Relaxed structures: P4/nmm PrOCl(001) on F-43m GaAs(100)

2 cells of PrOCl(001) on 2 of GaAs(100), with [1-10] along [001]; the film is strained by −1.8% and −1.8% in the plane and +2.2% along its normal. The learned potential PET-MAD placed the film on the substrate, for up to three pairs of terminations. DFT then relaxed up to 6 Å on each side of the interface, with the rest of the substrate held and the rest of the film rigid, and the same atoms of each slab alone.

The interface (16 As, 12 Cl, 16 Ga, 12 O and 12 Pr atoms), relaxed in r2SCAN+rVV10:
68
Lattice="3.9949 3.9949 0 -3.9949 3.9949 0 0 0 56" pbc="T T F"
Ga -3.994 3.994 7.117
As -0.006 2.286 7.212
As -0.003 5.702 7.212
Ga 1.994 1.995 8.72
Ga 1.993 5.991 8.719
As -2 3.992 10.167
As 1.999 3.991 10.166
Ga 0 0 11.575
Ga 0 3.995 11.575
As 0 1.998 12.987
As 0 5.992 12.987
Ga -1.998 1.998 14.399
Ga 1.998 1.998 14.399
As -1.998 3.995 15.812
As 1.997 3.995 15.812
Ga 0 0 17.224
Ga 0 3.995 17.224
As 0 1.998 18.637
As 0 5.992 18.637
Ga -1.998 1.998 20.049
Ga 1.998 1.998 20.049
As -1.998 3.995 21.462
As 1.997 3.995 21.462
Ga 0 0 22.885
Ga 0 3.995 22.869
As -0.003 2.01 24.29
As -0.003 5.98 24.29
Ga 1.995 1.997 25.723
Ga 1.994 5.993 25.723
As -2.29 3.995 27.203
As 2.283 3.995 27.203
Ga -0.004 3.996 27.489
Cl -0.001 2.093 29.529
Cl -0.001 5.904 29.529
Pr -1.997 3.999 30.872
Pr 1.996 3.999 30.872
O 0 0.004 32.092
O -1.998 2.002 32.11
O 1.997 2.002 32.11
O -0.001 3.999 32.125
Pr 0 2.001 33.344
Pr 0 5.998 33.344
Cl -1.998 4 34.695
Cl 1.997 3.999 34.695
Cl -0.001 2.001 36.477
Cl -0.001 5.996 36.477
Pr -1.998 3.999 37.828
Pr 1.997 3.999 37.828
O -0.001 0.005 39.061
O -1.998 2.001 39.062
O 1.997 2.001 39.062
O -0.001 4 39.061
Pr -0.001 2.002 40.296
Pr 0 5.997 40.296
Cl -1.998 4 41.648
Cl 1.997 3.999 41.648
Cl -0.001 2.001 43.431
Cl -0.001 5.996 43.431
Pr -1.997 3.999 44.823
Pr 1.998 3.999 44.823
O 0.004 0.005 46.077
O -1.994 2.003 46.079
O 2.001 2.003 46.079
O 0.004 4 46.077
Pr 0 2.002 47.339
Pr 0 5.997 47.339
Cl -1.998 4.001 48.788
Cl 1.997 4.001 48.788

The strained slab of P4/nmm PrOCl(001) alone (12 Cl, 12 O and 12 Pr atoms), relaxed in r2SCAN+rVV10:
36
Lattice="3.9949 3.9949 0 -3.9949 3.9949 0 0 0 33.6" pbc="T T F"
Cl -0.002 2.006 7.177
Cl -0.002 6.001 7.177
Pr -2 4.003 8.61
Pr 1.995 4.003 8.61
O -0.002 0.008 9.844
O -2 2.005 9.844
O 1.995 2.005 9.844
O -0.002 4.003 9.844
Pr -0.002 2.006 11.078
Pr -0.002 6 11.078
Cl -2 4.003 12.432
Cl 1.995 4.003 12.432
Cl -0.003 2.005 14.215
Cl -0.003 6 14.215
Pr -2 4.002 15.566
Pr 1.995 4.002 15.566
O -0.003 0.009 16.799
O -2 2.004 16.8
O 1.995 2.004 16.8
O -0.003 4.003 16.799
Pr -0.002 2.005 18.034
Pr -0.002 6 18.034
Cl -2 4.003 19.387
Cl 1.995 4.003 19.387
Cl -0.003 2.005 21.169
Cl -0.003 6 21.169
Pr -1.999 4.003 22.561
Pr 1.996 4.003 22.561
O 0.002 0.008 23.815
O -1.996 2.006 23.817
O 1.999 2.006 23.817
O 0.002 4.003 23.815
Pr -0.002 2.005 25.077
Pr -0.002 6 25.077
Cl -2 4.004 26.526
Cl 1.995 4.004 26.526

The interface (16 As, 12 Cl, 16 Ga, 12 O and 12 Pr atoms), relaxed in r2SCAN+rVV10:
68
Lattice="3.9949 3.9949 0 -3.9949 3.9949 0 0 0 60.48" pbc="T T F"
As 0.002 5.972 7.82
Ga -1.498 5.989 9.605
Ga 1.494 5.989 9.612
As -1.999 3.994 10.932
As 1.998 3.991 10.933
Ga 0 0.022 12.365
Ga -0.001 3.974 12.364
As 0 1.998 13.78
As 0 5.992 13.78
Ga -1.998 1.998 15.192
Ga 1.998 1.998 15.192
As -1.998 3.995 16.605
As 1.997 3.995 16.605
Ga 0 0 18.017
Ga 0 3.995 18.017
As 0 1.998 19.429
As 0 5.992 19.429
Ga -1.998 1.998 20.842
Ga 1.998 1.998 20.842
As -1.998 3.995 22.254
As 1.997 3.995 22.254
Ga 0 0 23.667
Ga 0 3.995 23.667
As -0.024 1.998 25.089
As 0.033 5.992 25.068
Ga -1.977 5.993 26.429
Ga 1.981 5.993 26.558
As 2.078 3.929 27.923
As -1.917 4.062 27.923
Ga 0.09 0.466 29.272
Ga 0.09 3.53 29.272
As -0.675 1.998 30.863
Cl -1.888 4.045 33.241
Cl 2.106 3.955 33.242
Pr 0.13 2.003 34.636
Pr 0.122 5.998 34.666
O -1.869 2.003 35.877
O -3.868 4.002 35.884
O 0.127 3.999 35.884
O -1.871 5.998 35.891
Pr -1.87 3.998 37.12
Pr 2.126 4.002 37.12
Cl 0.129 2.003 38.467
Cl 0.129 5.998 38.467
Cl -1.869 4 40.249
Cl 2.126 4 40.249
Pr 0.129 2.002 41.6
Pr 0.129 5.997 41.6
O -1.869 2.003 42.834
O -3.866 3.999 42.835
O 0.129 3.999 42.835
O -1.869 5.998 42.834
Pr -1.869 4 44.069
Pr 2.126 4 44.069
Cl 0.129 2.003 45.421
Cl 0.129 5.998 45.421
Cl -1.869 4 47.203
Cl 2.126 4 47.203
Pr 0.13 2.003 48.596
Pr 0.13 5.998 48.596
O -1.864 2.003 49.85
O -3.862 4.001 49.852
O 0.133 4.001 49.852
O -1.864 5.998 49.85
Pr -1.868 4 51.112
Pr 2.127 4 51.112
Cl 0.129 2.004 52.561
Cl 0.129 5.999 52.561
